Relaxed surfaces of Zr3Hf2N4 (C2/m)

Miller indices refer to the conventional cell with roughly a = 10.2 Å, b = 4.5 Å, c = 7.3 Å, beta = 135.2°. A slab's termination, or an adsorbate's site, needn't be the most stable one. Unless it was free, the lattice is the bulk crystal's, which may come from another functional.

A (010) slab with C added as an adsorbate (CHf8N16Zr12), relaxed in RPBE with the first 18 atoms held:
37
Lattice="7.2649 0 0 0.0239 7.3021 0 0 0 21.9062" pbc="T T F"
N 2.871 1.45 6.203
N 5.87 2.93 6.164
N 1.419 4.373 6.164
N 4.417 5.852 6.203
Zr 4.996 0.819 6.333
Zr 3.644 3.651 6.334
Zr 2.293 6.483 6.333
Hf 0.819 2.302 6.372
Hf 6.47 5 6.372
Zr 0 0 8.541
N 5.047 0.697 8.523
N 0.757 2.198 8.535
N 6.532 5.104 8.535
N 2.242 6.605 8.523
Hf 2.884 1.408 8.579
Zr 5.851 2.875 8.578
Zr 1.438 4.428 8.578
Hf 4.405 5.894 8.579
Zr 5.063 0.765 10.824
Hf 0.756 2.242 10.824
Hf 6.533 5.06 10.824
Zr 2.226 6.537 10.824
N 2.888 1.457 10.894
N 5.858 2.945 10.9
Zr 3.644 3.651 10.891
N 1.431 4.357 10.9
N 4.401 5.845 10.894
Hf 2.897 1.455 13.045
Hf 4.392 5.847 13.045
Zr 0 0 13.086
Zr 5.816 2.902 13.071
Zr 1.473 4.4 13.071
N 5.076 0.71 13.228
N 0.764 2.164 13.18
C 3.644 3.651 13.239
N 6.525 5.139 13.18
N 2.213 6.592 13.228

A (010) slab with O added as an adsorbate (Hf8N16OZr12), relaxed in RPBE with the first 18 atoms held:
37
Lattice="7.2649 0 0 0.0239 7.3021 0 0 0 21.9062" pbc="T T F"
N 2.871 1.45 6.203
N 5.87 2.93 6.164
N 1.419 4.373 6.164
N 4.417 5.852 6.203
Zr 4.996 0.819 6.333
Zr 3.644 3.651 6.334
Zr 2.293 6.483 6.333
Hf 0.819 2.302 6.372
Hf 6.47 5 6.372
Zr 0 0 8.541
N 5.047 0.697 8.523
N 0.757 2.198 8.535
N 6.532 5.104 8.535
N 2.242 6.605 8.523
Hf 2.884 1.408 8.579
Zr 5.851 2.875 8.578
Zr 1.438 4.428 8.578
Hf 4.405 5.894 8.579
Zr 5.068 0.76 10.821
Hf 0.745 2.231 10.816
Hf 6.544 5.071 10.816
Zr 2.221 6.542 10.821
N 2.892 1.468 10.871
N 5.853 2.96 10.87
Zr 3.645 3.651 10.891
N 1.436 4.342 10.87
N 4.396 5.834 10.871
Hf 2.825 1.362 13.009
Zr 5.902 2.822 13.031
Zr 1.387 4.481 13.031
Hf 4.464 5.94 13.009
Zr 0 0 13.054
N 5.031 0.724 13.249
N 0.782 2.211 13.2
O 3.645 3.652 13.212
N 6.507 5.091 13.2
N 2.258 6.578 13.249
